Relaxed structures from a DFT study of these cases:
- tetrakis(dimethylamido)hafnium adsorbed on a full inhibitor layer of 2,2,6,6-tetramethyl-3,5-heptanedione (enol) (bound by Hthd + NH2* → C11H19O2* + NH3; 1.7 per nm²) on amorphous Si3N4 with 4.3 NH2 and 4.3 NH per nm²
- the reaction N-H* + Hf(NMe2)4 → N-Hf(NMe2)3* + HNMe2 (Hf(NMe2)4 = tetrakis(dimethylamido)hafnium) at a full inhibitor layer of 2,2,6,6-tetramethyl-3,5-heptanedione (enol) (bound by Hthd + NH2* → C11H19O2* + NH3; 1.7 per nm²) on amorphous Si3N4 with 4.3 NH2 and 4.3 NH per nm²
- the reaction [C11H19O2]* + Hf(NMe2)4 → NMe2* + [C11H19O2]Hf(NMe2)3 (Hf(NMe2)4 = tetrakis(dimethylamido)hafnium) at a full inhibitor layer of 2,2,6,6-tetramethyl-3,5-heptanedione (enol) (bound by Hthd + NH2* → C11H19O2* + NH3; 1.7 per nm²) on amorphous Si3N4 with 4.3 NH2 and 4.3 NH per nm²
- tetrakis(dimethylamido)hafnium adsorbed on a full inhibitor layer of 2,2,6,6-tetramethyl-3,5-heptanedione (enol) (bound by Hthd + NH2* → C11H19O2* + NH3; 1.7 per nm²), less one molecule per cell, on amorphous Si3N4 with 4.3 NH2 and 4.3 NH per nm²
- the reaction N-H* + Hf(NMe2)4 → N-Hf(NMe2)3* + HNMe2 (Hf(NMe2)4 = tetrakis(dimethylamido)hafnium) at a full inhibitor layer of 2,2,6,6-tetramethyl-3,5-heptanedione (enol) (bound by Hthd + NH2* → C11H19O2* + NH3; 1.7 per nm²), less one molecule per cell, on amorphous Si3N4 with 4.3 NH2 and 4.3 NH per nm²
- the reaction [C11H19O2]* + Hf(NMe2)4 → NMe2* + [C11H19O2]Hf(NMe2)3 (Hf(NMe2)4 = tetrakis(dimethylamido)hafnium) at a full inhibitor layer of 2,2,6,6-tetramethyl-3,5-heptanedione (enol) (bound by Hthd + NH2* → C11H19O2* + NH3; 1.7 per nm²), less one molecule per cell, on amorphous Si3N4 with 4.3 NH2 and 4.3 NH per nm²

They can include metastable forms and reference structures, such as a clean host or a free molecule. Learned potentials proposed many of the starting structures, and made any amorphous part.

A slab (C17H62HfN48O2Si31), relaxed in r2SCAN+rVV10 with the first 39 atoms held:
161
Lattice="10.7284 0 0 0.5929 10.8538 0 0 0 30" pbc="T T F"
H 2.188 4.547 6
H 5.754 2.33 6.18
H 10.494 4.261 6.169
H 3.997 7.335 6.398
H 6.981 8.052 6.417
H 3.483 2.948 6.589
H 6.258 10.457 6.727
H 5.228 4.859 6.786
Si 1.007 4.577 6.898
H 1.956 8.568 7.009
H 10.335 1.802 7.178
N 3.734 6.919 7.282
Si 5.192 1.868 7.478
N 3.711 2.662 7.536
N 8.811 6.255 7.483
H 2.967 10.382 7.474
N 5.474 0.144 7.553
H 8.732 0.884 7.606
H 11.187 8.916 7.608
N 0.959 6.191 7.706
Si 7.428 7.49 7.714
N 8.138 0.096 7.828
Si 4.791 5.75 7.882
Si 2.231 7.385 7.867
N 10.335 8.554 8.019
N 1.193 3.546 8.275
Si 10.277 6.88 8.401
N 3.258 10.443 8.433
Si 10.619 2.415 8.501
N 6.178 6.616 8.522
Si 6.697 0.455 8.707
N 6.376 2.136 8.839
Si 2.889 3.427 8.774
Si 9.291 9.658 8.783
Si 8.696 4.95 8.914
N 7.897 8.588 8.904
N 9.094 3.269 8.985
N 3.942 4.813 9.137
N 2.371 7.853 9.543
Si 2.255 0.797 9.611
N 0.533 1.137 9.559
Si 3.478 9.257 9.633
Si 7.499 3.03 9.846
N 9.787 5.979 9.782
N 7.28 4.749 9.904
N 3.052 2.274 10.018
N 4.979 8.635 9.986
Si 6.625 8.932 10.005
Si 6.408 6.202 10.217
N 7.096 10.534 10.338
N 9.644 10.528 10.304
Si 3.923 5.075 10.831
N 3.41 10.561 10.798
Si 10.525 0.26 10.894
Si 2.011 7.064 11.115
N 5.003 6.269 11.227
N 6.935 7.645 11.151
N 2.316 5.335 11.318
Si 10.055 5.751 11.431
N 7.795 2.464 11.465
Si 8.427 10.298 11.49
Si 3.629 2.451 11.647
N 4.634 3.775 11.621
Si 4.804 7.944 11.629
N 0.964 9.67 11.598
N 0.417 7.039 11.749
N 10.532 4.109 11.753
N 3.095 8.014 12.133
N 4.715 1.256 12.239
N 10.481 1.355 12.274
Si 9.449 2.79 12.258
N 8.982 8.818 12.3
Si 4.344 10.699 12.253
Si 1.426 4.267 12.428
Si 10.653 8.552 12.411
Si 6.44 1.737 12.527
H 5.096 4.005 12.497
N 8.773 6.046 12.531
N 2.201 2.709 12.646
Si 7.912 7.501 12.559
N 5.233 9.29 12.692
Si 2.144 9.341 12.821
N 7.231 0.251 12.859
H 6.193 9.59 12.853
H 8.422 5.254 13.061
Si 1.26 1.365 13.225
N 2.908 10.824 13.284
H 7.758 0.177 13.728
N 6.257 2.827 13.829
H 0.775 5.863 13.843
N 9.091 3.259 13.89
N 0.882 8.769 13.86
N 1.255 4.97 13.999
N 6.999 7.424 13.996
H 7.08 3.303 14.178
H 9.874 3.8 14.253
H 6.298 8.092 14.271
H 8.961 2.452 14.498
H 5.561 2.633 14.533
H 3.817 6.332 14.591
H 1.034 8.099 14.607
H 3.555 1.522 14.785
O 0.878 1.579 14.845
H 5.296 5.392 14.797
H 7.4 6.945 14.787
O 8.956 0.676 15.101
H 4.123 9.975 15.207
C 4.513 5.935 15.342
H 10.07 6.335 15.723
H 7.39 10.272 15.679
H 4.982 6.803 15.834
C 1.069 0.773 15.9
C 3.474 1.608 15.866
Hf 1.837 5.027 15.974
H 3.194 2.634 16.115
C 9.345 0.277 16.2
H 10.216 8.031 16.172
H 8.346 8.884 16.187
H 2.843 9.279 16.19
C 3.634 10.026 16.177
H 4.463 1.424 16.297
N 3.83 5.093 16.313
H 9.929 2.951 16.432
C 2.496 0.596 16.454
C 10.477 7.012 16.487
C 7.857 9.792 16.54
C 0.014 0.208 16.557
N 1.189 6.854 16.615
H 7.154 1.678 16.653
H 5.544 3.973 16.824
H 4.364 9.77 16.95
H 7.072 9.509 17.246
C 8.845 10.747 17.227
N 0.824 3.905 17.345
C 4.74 4.56 17.296
C 10.249 3.298 17.413
H 9.948 6.804 17.431
H 0.843 10.557 17.478
C 7.49 1.186 17.568
H 1.512 8.671 17.64
C 1.705 7.597 17.744
H 9.492 4.003 17.797
H 2.784 7.458 17.829
H 5.226 5.362 17.874
C 2.467 0.81 17.981
H 4.221 3.902 17.997
H 8.106 1.884 18.136
H 10.251 2.429 18.087
H 6.613 0.941 18.173
H 1.973 1.749 18.227
H 3.495 0.846 18.349
H 9.914 9.19 18.325
C 9.375 10.121 18.514
H 2.556 10.848 18.503
H 2.183 4.92 18.615
C 1.251 4.341 18.665
H 1.239 7.282 18.691
H 10.041 10.802 19.05
H 0.497 4.976 19.152
H 8.539 9.89 19.178
H 1.447 3.49 19.335
